Relaxed surfaces of LiCuO2 (P21/c)

Miller indices refer to the conventional cell with roughly a = 12.3 Å, b = 7.7 Å, c = 6.2 Å, beta = 99.2°. A slab's termination, or an adsorbate's site, needn't be the most stable one. Unless it was free, the lattice is the bulk crystal's, which may come from another functional.

A (010) slab (32 Cu, 32 Li and 64 O atoms), relaxed in r2SCAN+U with the first 48 atoms held:
128
Lattice="6.2595 0 0 1.9885 12.0862 0 0 0 29.578" pbc="T T F"
O 2.02 4.307 12.745
O 6.907 10.801 12.684
Cu 3.327 3.008 12.845
O 5.433 4.755 12.764
Li 1.681 9.029 12.834
O 3.689 10.415 12.828
Cu 0 0 12.862
Li 3.13 0 12.862
O 4.559 1.671 12.896
Li 6.567 3.057 12.89
Li 0.994 6.043 12.862
Cu 4.124 6.043 12.862
Cu 4.921 9.079 12.879
O 1.341 1.285 13.04
O 2.815 7.332 12.96
O 6.228 7.779 12.979
O 5.785 0.085 14.647
Cu 4.631 1.515 14.72
O 3.615 3.07 14.664
O 3.852 5.963 14.679
O 5.171 9.165 14.706
Li 6.706 10.491 14.732
Li 2.186 4.531 14.784
Li 5.316 4.531 14.794
Cu 2.947 7.56 14.778
Cu 6.077 7.56 14.8
Li 3.577 10.491 14.846
O 2.655 0.085 14.931
Cu 1.502 1.515 14.858
O 6.745 3.07 14.914
O 6.981 5.963 14.899
O 2.041 9.165 14.872
O 4.471 1.285 16.538
O 5.945 7.332 16.618
O 3.098 7.779 16.599
Li 0 0 16.716
Cu 3.13 0 16.716
O 1.429 1.671 16.682
Cu 6.456 3.008 16.733
Li 3.437 3.057 16.688
Cu 0.994 6.043 16.716
Li 4.124 6.043 16.716
Li 4.811 9.029 16.744
Cu 1.792 9.079 16.699
O 6.819 10.415 16.75
O 5.15 4.307 16.833
O 2.303 4.755 16.814
O 3.777 10.801 16.894
O 1.437 6.105 7.142
O 2.584 0.151 7.221
O 0.49 2.973 7.172
Li 1.722 4.34 7.24
Cu 2.094 7.722 7.18
O 2.143 9.486 7.155
Cu 1.524 1.529 7.261
Li 3.611 10.62 7.318
O 3.129 7.865 8.701
O 4.391 1.383 8.908
O 6.115 7.353 8.945
Cu 3.178 0.039 9.008
O 1.073 1.466 8.991
Cu 6.292 2.959 8.983
Cu 1.089 6.049 8.96
Li 4.487 6.291 8.97
Cu 1.895 9.28 8.991
Li 5.892 0.145 9.147
Li 3.618 3.128 9.131
O 5.16 4.39 9.109
O 2.269 4.606 9.08
Li 5.179 9.043 9.102
O 6.815 10.49 9.066
O 3.911 10.725 9.18
O 6.134 2.925 10.822
O 1.259 6.077 10.799
O 1.574 9.068 10.799
O 5.594 11.996 10.812
Li 4.586 1.603 10.885
Cu 2.145 4.479 10.91
Cu 5.299 4.565 10.936
Li 2.886 7.531 10.927
Li 6.112 7.511 10.913
Cu 6.753 10.58 10.886
Li 1.516 1.589 11.022
O 3.036 2.878 11.025
O 4.396 6.156 11.042
Cu 3.654 10.558 10.993
O 4.662 9.006 11.055
O 2.472 11.984 11.066
O 1.266 6.156 18.536
O 1.532 9.006 18.523
O 5.602 11.984 18.512
Li 4.645 1.589 18.556
O 6.165 2.878 18.553
Cu 2.17 4.565 18.642
Cu 6.784 10.558 18.585
Li 1.456 1.603 18.693
Cu 5.275 4.479 18.668
Li 2.983 7.511 18.665
Li 6.015 7.531 18.651
Cu 3.623 10.58 18.692
O 3.004 2.925 18.756
O 4.389 6.077 18.779
O 4.703 9.068 18.779
O 2.464 11.996 18.766
Li 2.762 0.145 20.431
Li 6.748 3.128 20.447
O 7.041 10.725 20.398
O 2.03 4.39 20.469
O 5.399 4.606 20.498
Li 2.049 9.043 20.476
O 3.686 10.49 20.512
Cu 0.048 0.039 20.57
O 4.202 1.466 20.587
Cu 3.162 2.959 20.595
Cu 4.219 6.049 20.618
Li 1.357 6.291 20.608
O 2.985 7.353 20.633
Cu 5.025 9.28 20.587
O 1.261 1.383 20.67
O 6.258 7.865 20.877
Cu 4.653 1.529 22.317
Li 4.852 4.34 22.338
Li 6.741 10.62 22.261
O 5.713 0.151 22.357
O 3.62 2.973 22.406
O 4.567 6.105 22.436
Cu 5.224 7.722 22.398
O 5.272 9.486 22.423

A (130) slab (80 Cu, 80 Li and 160 O atoms), relaxed in r2SCAN+U with the first 145 atoms held:
320
Lattice="6.2595 0 0 -0.294 37.0689 0 0 0 28.4286" pbc="T T F"
Li 3.577 9.872 11.38
O 1.341 0.493 11.528
O 5.171 8.547 11.519
Cu 2.983 17.733 11.621
Li 6.112 17.733 11.621
O 3.924 26.885 11.561
Li 2.836 36.268 11.621
Cu 5.965 36.268 11.621
O 2.041 8.581 11.681
O 0.794 26.92 11.722
O 4.625 34.973 11.713
Cu 2.947 6.992 11.923
Cu 6.077 6.996 11.944
Li 2.389 25.594 11.861
O 1.406 34.626 11.935
O 4.292 16.493 11.984
Li 5.519 25.617 11.973
O 0.879 16.059 12.096
O 1.322 23.932 12.128
O 3.852 5.409 12.158
Li 5.425 14.806 12.214
Li 5.658 33.271 12.229
Cu 2.185 14.768 12.268
Cu 2.639 33.329 12.263
O 0.722 5.455 12.373
O 0.2 13.042 12.435
O 4.452 23.991 12.405
O 3.418 13.45 12.497
Cu 2.475 22.548 12.496
Li 2.186 4.03 12.559
Li 5.316 4.032 12.568
Cu 5.605 22.577 12.632
O 3.946 32.079 12.631
O 3.615 2.576 12.745
O 0.532 31.637 12.705
O 3.492 21.016 12.765
Li 1.988 11.822 12.877
Cu 5.118 11.822 12.877
Cu 1.841 30.357 12.877
Li 4.971 30.357 12.877
O 0.485 2.628 12.989
O 0.362 21.068 13.009
O 3.151 29.076 13.05
Cu 4.631 1.067 13.122
O 5.997 28.634 13.124
Li 1.791 19.614 13.196
Li 4.921 19.612 13.186
Cu 1.502 1.096 13.258
O 0.559 10.194 13.257
O 3.777 10.602 13.319
O 5.491 36.722 13.349
O 3.255 18.189 13.381
Li 4.811 8.838 13.54
Cu 1.792 8.877 13.486
Cu 1.044 27.384 13.492
Li 4.284 27.442 13.525
O 0.125 18.235 13.596
O 2.361 36.781 13.626
O 3.098 7.585 13.658
O 5.945 7.151 13.77
Cu 4.159 16.648 13.81
Cu 1.03 16.652 13.832
O 2.277 26.087 13.819
Li 4.424 35.096 13.781
Li 1.294 35.119 13.893
O 5.318 25.74 14.041
O 2.889 33.794 14.032
Cu 0.994 5.911 14.134
Li 4.124 5.911 14.134
O 1.936 15.063 14.074
Li 0.847 24.445 14.134
Cu 3.977 24.445 14.134
O 5.065 15.097 14.235
O 2.636 23.151 14.227
O -0.241 33.828 14.194
Li 0.4 13.772 14.374
O 5.677 22.804 14.448
Cu 0.665 32.239 14.436
O 2.303 4.671 14.497
Li 3.53 13.795 14.486
Cu 3.794 32.243 14.457
O 5.15 4.237 14.609
O 5.593 12.11 14.641
Li 3.437 2.984 14.727
Li 3.67 21.449 14.742
O 1.569 30.656 14.671
Cu 0.197 2.945 14.782
Cu 0.65 21.507 14.776
O 4.471 1.22 14.949
O 2.463 12.169 14.918
O 4.699 30.702 14.886
O 1.429 1.628 15.01
Cu 0.487 10.726 15.009
Cu 3.617 10.755 15.145
O 1.957 20.257 15.144
Li -0.097 29.277 15.072
Li 3.033 29.279 15.081
O 4.803 19.815 15.218
O 1.503 9.194 15.278
O 1.332 27.823 15.258
Li 0 0 15.39
Cu 3.13 0 15.39
Cu -0.147 18.534 15.39
Li 2.983 18.534 15.39
O 4.633 9.246 15.523
O 4.462 27.875 15.502
O 4.008 16.812 15.637
O 1.162 17.254 15.563
Cu 2.349 26.314 15.636
Li 2.932 7.79 15.699
Li 6.062 7.792 15.709
Cu 5.479 26.343 15.771
O 4.536 35.441 15.771
O 1.495 35.849 15.832
O 1.267 6.367 15.894
O 3.502 24.9 15.862
Li 2.296 15.62 16.039
Cu 5.315 15.562 16.005
Cu 5.768 34.123 15.999
O 4.396 6.413 16.109
O 0.372 24.959 16.14
Li 2.528 34.085 16.053
O 0.816 32.832 16.171
Cu 2.171 4.826 16.323
Cu 5.301 4.83 16.345
O 0.288 14.265 16.332
Li 2.435 23.274 16.294
O 3.662 32.398 16.284
Li 5.565 23.297 16.406
O 0.9 21.971 16.545
O 6.207 3.241 16.587
Cu 1.988 12.623 16.647
Li 5.118 12.623 16.647
O 3.329 13.918 16.554
Li 1.841 31.158 16.647
Cu 4.971 31.158 16.647
O 3.077 3.275 16.749
O 0.648 11.329 16.74
O 4.03 22.006 16.707
Li 4.671 1.95 16.887
Cu 4.936 20.416 16.949
Li 1.542 1.973 16.999
O 3.689 10.982 16.962
Cu 1.806 20.421 16.971
O 0.021 29.918 17.01
O 5.206 2.329 7.118
O 1.739 0.099 7.173
Cu 0.257 1.084 7.346
Li 3.569 1.125 7.262
O 2.438 10.28 7.49
O 4.213 36.605 7.563
Cu 3.464 8.913 7.739
Li 5.753 35.219 7.892
O 4.477 7.412 8.022
O 4.618 26.194 7.986
Cu 2.662 35.751 7.966
Li 2.956 5.953 8.243
O 1.331 4.804 8.334
Li 5.861 5.826 8.282
Cu 5.584 24.751 8.309
O 4.321 33.625 8.307
O 1.392 34.414 8.253
O 3.842 30.817 8.385
Li 2.587 32.8 8.447
O 4.272 4.6 8.563
O 0.337 23.321 8.579
Cu 5.212 32.084 8.646
O 0.061 30.66 8.679
Cu 5.31 3.093 8.789
Cu 2.19 3.346 8.842
O 3.365 12.149 9.049
O 0.694 20.086 9.003
Li 2.254 21.193 8.958
Li 5.701 21.651 9.002
Cu 4.957 29.452 8.966
O 0.02 1.567 9.103
Cu 1.9 11.007 9.095
O 4.082 20.503 9.144
Li 1.6 29.439 9.137
O 3.06 1.746 9.184
Li 4.97 10.904 9.22
O 0.48 9.874 9.281
O -0.133 17.55 9.291
Cu 5.157 19.046 9.303
Li 4.805 0.16 9.406
O 3.43 28.314 9.435
Li 1.575 0.431 9.544
O 3.719 9.324 9.471
Cu 1.469 18.549 9.547
O 0.009 28.219 9.519
Cu 4.915 8.01 9.747
Cu 4.198 26.631 9.71
O 3.293 35.669 9.704
Li 0.999 26.471 9.833
Li 1.432 8.251 9.858
O 2.579 17.163 9.917
O 0.149 35.871 9.878
Li 0.91 15.832 10.001
O 2.116 24.918 9.962
O 5.133 25.109 10.019
Cu 4.452 34.302 10.009
O -0.023 6.804 10.096
Li 4.022 15.586 10.13
Cu 1.275 34.41 10.1
O 2.79 6.352 10.204
O 5.711 14.483 10.242
O 5.761 33.005 10.204
Cu 4.098 5.044 10.366
Li 1.051 5.15 10.352
Cu 0.881 23.64 10.355
O 5.438 3.793 10.507
O 2.364 14.334 10.46
Li 3.715 23.799 10.472
O 2.399 32.921 10.458
Cu 0.523 13.132 10.612
O 1.963 3.362 10.681
Cu 3.508 12.854 10.72
O 2.619 22.076 10.692
Li 0.422 31.285 10.717
O 1.501 11.599 10.782
O 5.819 22.377 10.822
Li 3.629 31.269 10.753
Cu 3.32 2.143 10.979
Cu 3.806 20.714 10.97
Li 0.278 2.188 11.064
O 4.707 11.507 11.11
Li 0.507 20.596 11.093
O 5.192 30.009 11.078
O 2.121 30.078 11.057
Li 0.282 10.077 11.238
O 1.951 19.192 11.238
O 5.063 19.369 11.188
O 4.571 0.859 11.294
Cu -0.124 28.484 11.318
Cu 3.198 28.591 11.284
O 2.929 29.484 17.112
O 3.599 0.305 17.151
Li 1.924 9.758 17.168
O 5.887 18.855 17.191
Li 1.235 28.281 17.207
Cu 4.905 9.672 17.297
Cu 4.191 28.172 17.32
O 0.435 0.292 17.442
Li 1.148 17.338 17.547
O 2.649 18.824 17.453
O 2.149 26.499 17.462
Cu 4.464 35.978 17.546
O 5.353 26.801 17.567
Cu 1.339 35.988 17.65
O 2.888 8.044 17.651
O 5.97 8.235 17.687
Li 4.162 25.142 17.744
Li 1.179 6.855 17.845
O 5.601 16.01 17.805
Li 4.452 17.616 17.792
O 5.566 34.474 17.813
Cu 4.177 6.74 17.893
Cu 0.807 25.218 17.891
O 2.624 34.685 17.994
O 5.409 5.375 18.122
O 1.973 5.02 18.168
Cu 3.688 14.612 18.232
O 2.117 15.583 18.205
O 2.757 23.847 18.227
Li 0.535 32.896 18.164
Li 3.543 32.896 18.224
Cu 0.539 14.551 18.316
O 5.779 23.977 18.279
Li 0.419 3.725 18.433
O 2.08 31.568 18.423
O 5.251 31.685 18.414
O 1.653 12.986 18.464
Li 0.412 22.243 18.519
Cu 3.84 22.433 18.519
Cu 3.173 3.691 18.555
O 5.204 13.599 18.62
Li 0.105 11.851 18.722
O 4.923 20.972 18.732
O 1.623 20.646 18.787
Cu 3.027 30.095 18.835
Cu 0.017 30.229 18.837
O 4.309 2.323 18.858
Li 3.005 11.498 18.91
O 1.344 2.074 18.953
O 5.311 10.255 18.997
Li 3.099 0.701 19.102
Cu 3.142 19.618 19.078
O 3.964 28.497 19.131
Cu 0.026 0.849 19.167
Li 6.041 19.5 19.179
Cu 0.3 8.958 19.306
O 0.737 28.595 19.338
O 4.618 36.61 19.269
Li 6.008 26.997 19.368
Cu 2.895 8.507 19.537
O 1.913 10.004 19.488
O 4.382 18.488 19.489
Li 2.332 27.24 19.523
O 1.257 36.086 19.48
O 3.977 7.061 19.699
O 1.208 25.597 19.676
Li 5.812 35.144 19.731
Li 5.722 6.394 19.834
Cu 2.15 34.569 19.816
O 1.085 7.415 19.868
Cu 2.293 24.192 19.945
Li 2.555 5.836 19.981
O 3.439 4.158 20.324
O 3.393 22.848 20.252
Li 5.052 32.26 20.39
O 3.21 33.206 20.359
Cu 1.792 32.054 20.546
O 0.65 33.5 20.48
Cu 4.619 2.808 20.554
O 0.299 30.828 20.633
O 2.999 30.591 20.656
O 5.762 1.541 20.794
Cu 1.406 29.351 20.933
Li 3.941 28.915 21.001
O 2.368 27.993 21.355

A (11-1) slab (48 Cu, 48 Li and 96 O atoms), relaxed in r2SCAN+U with the first 101 atoms held:
192
Lattice="9.9294 0 0 -2.6924 12.5327 0 0 0 30.1003" pbc="T T F"
Li 2.394 8.934 11.449
Cu 7.356 8.933 11.427
Cu 8.372 2.748 11.73
O 5.193 5.647 11.746
O 6.857 10.682 11.738
Li 3.531 2.839 11.756
O 0.41 5.686 11.889
O 7.688 4.447 12.046
Li 1.019 1.285 12.126
Li 5.983 1.285 12.126
Li -0.327 7.552 12.126
Li 4.637 7.552 12.126
O 1.586 10.656 12.206
O -1.065 9.417 12.363
O 2.417 4.421 12.514
O 4.082 9.456 12.506
Li 5.744 12.265 12.496
Cu 0.902 12.356 12.522
Cu 1.919 6.171 12.824
Li 6.881 6.169 12.803
O -0.247 2.863 13.017
O 2.924 1.451 13.05
O 1.425 7.913 13.139
Cu -1.811 10.955 13.059
Cu 3.18 10.961 13.079
O 4.994 2.922 13.233
Li -0.782 4.809 13.413
Li 4.226 4.818 13.447
O 6.047 7.87 13.589
O 2.364 12.495 13.618
O 7.29 1.81 13.717
O -2.549 12.506 13.658
O 3.414 6.667 13.77
Li 0.414 9.576 13.786
Cu 5.4 9.579 13.784
O -1.399 6.699 13.889
Li 1.469 3.462 14.029
O 4.756 11.298 13.98
Cu 6.507 3.414 14.158
O -0.58 11.258 14.397
Cu 4.011 1.928 14.469
Cu 8.975 1.928 14.469
O 5.909 5.131 14.541
Cu 2.664 8.195 14.469
Cu 7.629 8.195 14.469
Cu 1.514 0.442 14.78
Li 6.552 0.394 14.908
O 0.572 5.091 14.957
O 6.728 9.69 15.049
O 0.731 2.047 15.221
Cu -0.071 6.81 15.154
Li 4.915 6.813 15.151
O 1.915 9.722 15.167
O 2.965 3.894 15.32
O 7.877 3.883 15.279
O -0.718 8.519 15.348
Li 1.103 11.571 15.491
Li 6.111 11.58 15.525
O 3.027 0.934 15.704
O 3.903 8.476 15.799
O 8.268 0.994 15.921
O 5.097 2.405 15.887
Cu 2.148 5.428 15.858
Cu 7.14 5.434 15.879
Li -1.552 10.22 16.135
Cu 3.41 10.218 16.113
Cu 4.426 4.033 16.416
Li -0.415 4.124 16.442
O 1.247 6.933 16.432
O 2.911 11.968 16.424
O 6.394 6.972 16.575
O 3.742 5.733 16.732
Li 2.038 2.571 16.812
Li 7.002 2.571 16.812
Li 0.691 8.837 16.812
Li 5.656 8.837 16.812
O -2.36 11.942 16.892
O 4.919 10.703 17.049
Li 4.49 1.018 17.182
Cu 9.578 1.108 17.208
O 8.401 5.707 17.2
O 0.136 10.742 17.192
Li 2.935 7.455 17.489
Cu 7.902 7.456 17.51
O 8.908 2.737 17.736
O 5.736 4.148 17.703
Cu 4.172 12.241 17.745
O 7.409 9.198 17.825
Cu -0.766 12.246 17.765
O 1.048 4.207 17.919
Li 0.28 6.103 18.133
Li 5.201 6.094 18.099
O 1.11 1.247 18.304
O 6.127 1.258 18.344
O 2.101 9.156 18.275
O 3.344 3.095 18.403
O -0.532 7.952 18.456
Cu 1.454 10.865 18.47
Li 6.397 10.861 18.472
O 4.584 7.985 18.575
O 3.503 0.05 18.666
Li 7.245 1.705 7.47
Li 0.061 0.367 7.687
O 5.446 9.286 7.8
O 6.277 3.191 7.866
Cu 5.863 4.839 8.246
O 7.85 7.971 8.181
Cu 7.185 9.629 8.296
Cu 4.837 10.888 8.297
O 6.607 11.351 8.277
O 6.889 0.093 8.432
O 8.899 1.725 8.539
O 5.271 6.48 8.643
O 1.366 0.693 8.927
O 0.093 6.616 8.941
Li 7.977 3.46 9.079
Li 4.403 8.216 9.089
Cu -0.55 8.29 9.09
O -1.18 10.016 9.193
O 7.28 5.275 9.258
Li 5.371 2.35 9.375
O 2.411 5.335 9.412
O 3.449 10.228 9.352
Cu 0.504 2.197 9.476
Cu 7.98 0.652 9.803
Cu 1.662 6.944 9.756
Cu 6.627 6.916 9.797
Cu 2.897 0.658 9.869
O -0.202 3.775 10.023
Li -2.053 11.581 10.002
Cu 2.8 11.782 9.959
O 0.87 8.53 10.233
O 4.515 3.806 10.303
Li -0.919 5.625 10.29
O 4.611 0.781 10.389
Cu 3.86 5.535 10.458
O 5.848 8.439 10.539
O 3.271 7.287 10.594
O 1.835 2.527 10.676
O 6.882 2.581 10.666
Li 0.04 10.166 10.888
Li 4.97 10.204 10.942
O 4.344 12.184 11.032
O 7.865 7.2 11.143
O 9.057 1.112 11.212
Cu 6.078 4.144 11.199
Cu 1.169 4.159 11.183
O -0.451 12.15 11.289
Cu 2.557 4.718 18.826
Li 7.407 4.714 18.834
O 2.003 6.483 19.002
Cu -1.29 9.473 19.146
O 5.419 12.513 19.115
Cu 0.036 3.247 19.155
Cu 5.007 3.178 19.22
Cu 3.648 9.413 19.228
Cu 7.51 1.729 19.481
Li 2.626 1.781 19.541
O 6.615 6.457 19.554
Li 1.097 8.117 19.638
O 2.789 10.959 19.777
Li 0.073 0.498 19.853
O 6.689 3.256 19.929
Cu 5.867 8.059 19.906
O -2.099 10.974 19.935
O -0.965 5.232 20.014
Li 4.773 0.376 20.059
O 3.798 5.155 20.093
O 5.178 9.754 20.199
Li 4.497 11.478 20.333
O 9.067 2.146 20.355
O 1.127 3.745 20.543
O -0.044 9.723 20.503
O 4.261 2.082 20.594
Cu 2.88 6.584 20.712
Cu 8.042 6.625 20.687
Cu -0.553 11.47 20.843
Li 6.751 10.002 21.125
O 1.508 0.588 21.235
Cu 0.462 5.317 21.153
O 2.25 8.201 21.236
O 7.18 8.198 21.215
Li 1.778 10.082 21.197
Li 3.034 3.949 21.573
O 1.026 11.942 21.628
Li -0.923 8.576 21.694
Li 0.7 2.345 21.781
O -0.416 6.824 21.795
Cu 3.159 1.149 21.997
O 1.999 5.592 22.147
Li 1.339 7.258 22.546
O 2.425 2.537 22.675

A (130) slab (80 Cu, 80 Li and 160 O atoms), relaxed in r2SCAN+U with the first 139 atoms held:
320
Lattice="6.2595 0 0 -0.294 37.0689 0 0 0 28.2359" pbc="T T F"
Li 3.577 9.872 11.38
O 1.341 0.493 11.528
O 5.171 8.547 11.519
Cu 2.983 17.733 11.621
Li 6.112 17.733 11.621
O 3.924 26.885 11.561
Li 2.836 36.268 11.621
Cu 5.965 36.268 11.621
O 2.041 8.581 11.681
O 0.794 26.92 11.722
O 4.625 34.973 11.713
Cu 2.947 6.992 11.923
Cu 6.077 6.996 11.944
Li 2.389 25.594 11.861
O 1.406 34.626 11.935
O 4.292 16.493 11.984
Li 5.519 25.617 11.973
O 0.879 16.059 12.096
O 1.322 23.932 12.128
O 3.852 5.409 12.158
Li 5.425 14.806 12.214
Li 5.658 33.271 12.229
Cu 2.185 14.768 12.268
Cu 2.639 33.329 12.263
O 0.722 5.455 12.373
O 0.2 13.042 12.435
O 4.452 23.991 12.405
O 3.418 13.45 12.497
Cu 2.475 22.548 12.496
Li 2.186 4.03 12.559
Li 5.316 4.032 12.568
Cu 5.605 22.577 12.632
O 3.946 32.079 12.631
O 3.615 2.576 12.745
O 0.532 31.637 12.705
O 3.492 21.016 12.765
Li 1.988 11.822 12.877
Cu 5.118 11.822 12.877
Cu 1.841 30.357 12.877
Li 4.971 30.357 12.877
O 0.485 2.628 12.989
O 0.362 21.068 13.009
O 3.151 29.076 13.05
Cu 4.631 1.067 13.122
O 5.997 28.634 13.124
Li 1.791 19.614 13.196
Li 4.921 19.612 13.186
Cu 1.502 1.096 13.258
O 0.559 10.194 13.257
O 3.777 10.602 13.319
O 5.491 36.722 13.349
O 3.255 18.189 13.381
Li 4.811 8.838 13.54
Cu 1.792 8.877 13.486
Cu 1.044 27.384 13.492
Li 4.284 27.442 13.525
O 0.125 18.235 13.596
O 2.361 36.781 13.626
O 3.098 7.585 13.658
O 5.945 7.151 13.77
Cu 4.159 16.648 13.81
Cu 1.03 16.652 13.832
O 2.277 26.087 13.819
Li 4.424 35.096 13.781
Li 1.294 35.119 13.893
O 5.318 25.74 14.041
O 2.889 33.794 14.032
Cu 0.994 5.911 14.134
Li 4.124 5.911 14.134
O 1.936 15.063 14.074
Li 0.847 24.445 14.134
Cu 3.977 24.445 14.134
O 5.065 15.097 14.235
O 2.636 23.151 14.227
O -0.241 33.828 14.194
Li 0.4 13.772 14.374
O 5.677 22.804 14.448
Cu 0.665 32.239 14.436
O 2.303 4.671 14.497
Li 3.53 13.795 14.486
Cu 3.794 32.243 14.457
O 5.15 4.237 14.609
O 5.593 12.11 14.641
Li 3.437 2.984 14.727
Li 3.67 21.449 14.742
O 1.569 30.656 14.671
Cu 0.197 2.945 14.782
Cu 0.65 21.507 14.776
O 4.471 1.22 14.949
O 2.463 12.169 14.918
O 4.699 30.702 14.886
O 1.429 1.628 15.01
Cu 0.487 10.726 15.009
Cu 3.617 10.755 15.145
O 1.957 20.257 15.144
Li -0.097 29.277 15.072
Li 3.033 29.279 15.081
O 4.803 19.815 15.218
O 1.503 9.194 15.278
O 1.332 27.823 15.258
Li 0 0 15.39
Cu 3.13 0 15.39
Cu -0.147 18.534 15.39
Li 2.983 18.534 15.39
O 4.633 9.246 15.523
O 4.462 27.875 15.502
O 4.008 16.812 15.637
O 1.162 17.254 15.563
Cu 2.349 26.314 15.636
Li 2.932 7.79 15.699
Li 6.062 7.792 15.709
Cu 5.479 26.343 15.771
O 4.536 35.441 15.771
O 1.495 35.849 15.832
O 1.267 6.367 15.894
O 3.502 24.9 15.862
Li 2.296 15.62 16.039
Cu 5.315 15.562 16.005
Cu 5.768 34.123 15.999
O 4.396 6.413 16.109
O 0.372 24.959 16.14
Li 2.528 34.085 16.053
O 0.816 32.832 16.171
Cu 2.171 4.826 16.323
Cu 5.301 4.83 16.345
O 0.288 14.265 16.332
Li 2.435 23.274 16.294
O 3.662 32.398 16.284
Li 5.565 23.297 16.406
O 0.9 21.971 16.545
O 6.207 3.241 16.587
Cu 1.988 12.623 16.647
Li 5.118 12.623 16.647
O 3.329 13.918 16.554
Li 1.841 31.158 16.647
Cu 4.971 31.158 16.647
O 3.077 3.275 16.749
O 0.648 11.329 16.74
O 4.03 22.006 16.707
O 5.209 2.323 7.1
O 1.733 0.099 7.169
Li 3.568 1.128 7.244
O 5.097 9.835 7.21
Cu 0.258 1.093 7.343
O 2.468 10.41 7.329
Cu 3.511 8.921 7.524
O 1.898 7.938 7.644
Cu 0.346 8.921 7.567
O 4.21 36.607 7.558
Li 5.764 35.241 7.901
O 4.667 7.478 8.003
Cu 2.663 35.754 7.968
Li 2.706 6.156 8.143
O 3.909 14.849 8.131
Li 5.857 5.846 8.294
O 4.328 33.636 8.305
O 1.397 34.413 8.255
O 1.293 4.751 8.369
Li 2.382 13.702 8.412
O 3.795 30.846 8.398
O 4.196 4.584 8.549
Cu 5.262 13.865 8.521
Li 2.591 32.803 8.451
Cu 5.205 32.092 8.642
O 0.487 12.84 8.723
O 0.029 30.641 8.667
Cu 5.297 3.109 8.77
Cu 2.239 3.361 8.854
Li 4.948 10.852 8.942
Cu 2.036 10.963 9.023
O 3.429 12.218 9.023
O 0.654 20.124 9.031
Li 2.252 21.087 9.025
Cu 4.898 29.475 8.961
O 0.024 1.579 9.084
Li 5.575 21.447 9.147
Li 1.575 29.438 9.141
O 3.087 1.748 9.183
O 0.628 9.783 9.185
O 3.994 20.423 9.155
O 6.118 17.51 9.32
Cu 5.07 18.951 9.331
Li 4.781 0.197 9.397
O 3.434 28.297 9.411
O -0.101 28.15 9.477
Li 1.571 0.448 9.55
O 3.657 9.3 9.583
Cu 1.413 18.569 9.568
Li 1.857 8.164 9.693
Cu 4.438 26.71 9.731
O 3.299 35.677 9.704
Cu 4.891 8.021 9.768
Li 3.828 15.718 9.839
Li 0.825 26.354 9.769
O 2.537 17.2 9.919
O 2.073 24.921 9.928
O 5.417 25.21 9.937
O 0.155 35.869 9.878
Cu 4.455 34.309 10.009
O 6.197 6.773 10.113
Li 0.926 15.86 10.084
Cu 1.277 34.41 10.101
O 2.787 6.349 10.203
O 5.664 14.466 10.202
O 5.755 32.998 10.205
Cu 4.083 5.053 10.355
Li 1.035 5.165 10.361
Cu 0.717 23.878 10.4
Li 3.916 23.899 10.421
O 5.405 3.784 10.49
O 2.435 14.399 10.474
O 2.399 32.917 10.461
Cu 0.416 12.921 10.568
O 1.943 3.339 10.68
O 2.566 22.052 10.705
O 5.765 22.488 10.742
Li 0.4 31.282 10.724
Li 3.598 31.261 10.738
O 1.535 11.473 10.761
Cu 3.487 12.865 10.75
Cu 3.321 2.142 10.981
Cu 3.769 20.692 10.981
Li 0.267 2.2 11.065
O 4.682 11.53 11.121
Li 0.561 20.653 11.099
O 5.182 29.992 11.08
O 2.095 30.05 11.051
Li 0.401 9.878 11.244
O 1.955 19.202 11.248
O 5.096 19.417 11.196
O 4.578 0.861 11.295
Cu -0.147 28.464 11.311
Cu 3.175 28.564 11.274
Li 4.642 1.939 16.854
O -0.148 29.775 16.94
Li 1.556 1.942 17.031
O 3.763 11.056 16.98
Cu 1.741 20.377 16.989
Cu 4.887 20.424 16.963
O 3.588 0.279 17.149
Li 1.632 9.574 17.235
O 5.863 18.88 17.189
Li 1.112 28.213 17.189
O 2.845 29.465 17.187
Cu 4.938 9.683 17.291
Cu 4.202 28.207 17.296
O 0.429 0.309 17.507
O 2.559 18.77 17.466
O 2.207 26.415 17.516
Cu 4.455 35.976 17.535
O -0.052 8.358 17.627
Li 1.117 17.292 17.566
O 5.358 26.81 17.557
O 3.203 8.278 17.651
Cu 1.359 36.006 17.663
O 5.609 16.028 17.795
Li 4.45 17.612 17.787
Li 3.954 25.2 17.808
O 5.534 34.467 17.812
Li 0.737 6.538 17.867
Cu 4.186 6.755 17.898
Cu 1.039 24.967 17.85
O 2.458 34.528 17.931
O 5.398 5.386 18.116
Li 4.017 33.318 18.074
O 2.004 5.04 18.161
Cu 3.624 14.586 18.245
O 2.078 15.572 18.207
Li 0.741 33.146 18.241
Cu 0.483 14.553 18.299
O 5.93 23.9 18.337
O 1.588 13.028 18.442
O 5.345 31.674 18.397
Cu 3.279 3.732 18.515
Cu 3.811 22.533 18.502
O 2.561 23.834 18.507
Li 0.001 3.552 18.599
O 5.136 13.634 18.622
Li 0.959 22.506 18.61
O 4.496 2.429 18.684
Li 0.423 11.511 18.747
O 1.653 20.667 18.808
O 4.753 20.948 18.784
Cu 0.12 30.187 18.757
Li 3.383 11.08 18.924
Cu 3.069 30.063 18.948
O 1.702 31.308 18.867
O 5.221 10.218 19.045
Cu 3.196 19.651 19.039
O 1.253 1.997 19.088
Li -0.149 19.596 19.143
Li 2.389 27.561 19.102
O 4.065 28.52 19.114
O 0.906 28.657 19.195
Cu 6.146 0.773 19.255
O 1.821 9.948 19.282
Li 5.68 27.618 19.279
O 4.541 36.495 19.294
Li 3.228 0.799 19.386
Cu 2.632 8.344 19.418
Cu 0.07 8.853 19.487
O 4.456 18.542 19.466
O 1.35 36.167 19.493
O 3.818 6.982 19.682
Li 5.928 35.088 19.814
Cu 2.509 34.879 19.89
Li 2.296 5.788 19.997
Li 5.055 5.377 20.125
O 1.081 7.522 20.134
O 3.471 4.207 20.307
Li 4.977 32.2 20.27
Cu 2.378 32.32 20.281
O 1.033 33.541 20.275
O 3.712 33.63 20.396
O 3.507 30.925 20.502
Cu 1.516 2.781 20.74
O 6.222 3.782 20.663
Cu 4.62 2.763 20.782
O 5.689 1.286 20.954
O 3.024 1.853 21.087
